Relaxed crystal structures

Co5Si (Pmmn), relaxed in r2SCAN:
{"group": "Pmmn", "origin": 2, "cell": {"a": 3.558, "b": 7.406, "c": 4.933}, "sites": [["Co", "2a", 0.25, 0.25, 0.135], ["Co", "4e", 0.25, 0.5825, 0.1193], ["Co", "4e", 0.25, 0.5823, 0.6229], ["Si", "2a", 0.25, 0.25, 0.6328]]}

TaCo5 (Pmmn), relaxed in r2SCAN:
{"group": "Pmmn", "origin": 2, "cell": {"a": 3.597, "b": 7.678, "c": 5.12}, "sites": [["Co", "2a", 0.25, 0.25, 0.1158], ["Co", "4e", 0.25, 0.5754, 0.1152], ["Co", "4e", 0.25, 0.5855, 0.6437], ["Ta", "2a", 0.25, 0.25, 0.6129]]}

ThCo5 (P6/mmm), no spin, relaxed in r2SCAN:
{"group": "P6/mmm", "cell": {"a": 4.845, "c": 3.922}, "sites": [["Th", "1a", 0, 0, 0], ["Co", "2c", "1/3", "2/3", 0], ["Co", "3g", 0.5, 0, 0.5]]}

TiCo5 (P4/mmm), relaxed in r2SCAN:
{"group": "P4/mmm", "cell": {"a": 3.543, "c": 10.839}, "sites": [["Ti", "2g", 0, 0, 0.1641], ["Co", "2f", 0, 0.5, 0], ["Co", "2h", 0.5, 0.5, 0.1688], ["Co", "4i", 0, 0.5, 0.342], ["Co", "1b", 0, 0, 0.5], ["Co", "1d", 0.5, 0.5, 0.5]]}

NbCo5 (P4/mmm), relaxed in r2SCAN:
{"group": "P4/mmm", "cell": {"a": 3.584, "c": 10.841}, "sites": [["Nb", "2g", 0, 0, 0.1641], ["Co", "2f", 0, 0.5, 0], ["Co", "2h", 0.5, 0.5, 0.169], ["Co", "4i", 0, 0.5, 0.3456], ["Co", "1b", 0, 0, 0.5], ["Co", "1d", 0.5, 0.5, 0.5]]}

WCo5 (P63/mmc), relaxed in r2SCAN:
{"group": "P6_3/mmc", "cell": {"a": 5.028, "c": 12.255}, "sites": [["W", "4f", "1/3", "2/3", 0.58], ["Co", "2c", "1/3", "2/3", 0.25], ["Co", "6h", 0.8376, 0.6752, 0.25], ["Co", "12k", 0.1644, 0.3288, 0.085]]}

Co5Ge (P4/mmm), relaxed in r2SCAN:
{"group": "P4/mmm", "cell": {"a": 3.574, "c": 10.655}, "sites": [["Ge", "2g", 0, 0, 0.1705], ["Co", "2f", 0, 0.5, 0], ["Co", "2h", 0.5, 0.5, 0.1692], ["Co", "4i", 0, 0.5, 0.3404], ["Co", "1b", 0, 0, 0.5], ["Co", "1d", 0.5, 0.5, 0.5]]}

Co5Al (P4/mmm), relaxed in r2SCAN:
{"group": "P4/mmm", "cell": {"a": 3.561, "c": 10.682}, "sites": [["Al", "2g", 0, 0, 0.1702], ["Co", "2f", 0, 0.5, 0], ["Co", "2h", 0.5, 0.5, 0.1702], ["Co", "4i", 0, 0.5, 0.3403], ["Co", "1b", 0, 0, 0.5], ["Co", "1d", 0.5, 0.5, 0.5]]}

Co5Si (P4/mmm), relaxed in r2SCAN:
{"group": "P4/mmm", "cell": {"a": 3.537, "c": 10.277}, "sites": [["Si", "2g", 0, 0, 0.1575], ["Co", "2f", 0, 0.5, 0], ["Co", "2h", 0.5, 0.5, 0.1644], ["Co", "4i", 0, 0.5, 0.3323], ["Co", "1b", 0, 0, 0.5], ["Co", "1d", 0.5, 0.5, 0.5]]}

Co5Si (P-3m1), relaxed in r2SCAN:
{"group": "P-3m1", "cell": {"a": 3.942, "c": 4.844}, "sites": [["Si", "1a", 0, 0, 0], ["Co", "1b", 0, 0, 0.5], ["Co", "2d", "1/3", "2/3", 0.1573], ["Co", "2d", "1/3", "2/3", 0.6579]]}

Co5Si (P63/mmc), relaxed in r2SCAN:
{"group": "P6_3/mmc", "cell": {"a": 4.928, "c": 12.096}, "sites": [["Si", "4f", "1/3", "2/3", 0.5808], ["Co", "2c", "1/3", "2/3", 0.25], ["Co", "6h", 0.8314, 0.6628, 0.25], ["Co", "12k", 0.1672, 0.3344, 0.0845]]}
